Relaxed surfaces of BaBe2As2 (I4/mcm)

Miller indices refer to the conventional cell with roughly a = 7.5 Å, c = 7.7 Å. A slab's termination, or an adsorbate's site, needn't be the most stable one. Unless it was free, the lattice is the bulk crystal's, which may come from another functional.

A (001) slab (12 As, 6 Ba and 12 Be atoms), relaxed in r2SCAN+rVV10:
30
Lattice="7.3365 0 0 0 7.3365 0 0 0 28.7482" pbc="T T F"
Ba 0 0 8.332
Be 2.759 0.938 10.066
As 4.909 1.22 10.054
As 1.22 2.427 10.054
Be 6.398 2.759 10.066
Be 0.938 4.578 10.066
As 6.116 4.909 10.054
As 2.427 6.116 10.054
Be 4.578 6.398 10.066
Ba 3.668 3.668 12.131
Ba 0 0 12.296
Be 4.585 0.919 14.374
As 2.439 1.243 14.374
As 6.094 2.439 14.374
Be 0.919 2.752 14.374
Be 6.418 4.585 14.374
As 1.243 4.898 14.374
As 4.898 6.094 14.374
Be 2.752 6.418 14.374
Ba 0 0 16.452
Ba 3.668 3.668 16.617
Be 2.759 0.938 18.682
As 4.909 1.22 18.694
As 1.22 2.427 18.694
Be 6.398 2.759 18.682
Be 0.938 4.578 18.682
As 6.116 4.909 18.694
As 2.427 6.116 18.694
Be 4.578 6.398 18.682
Ba 0 0 20.416
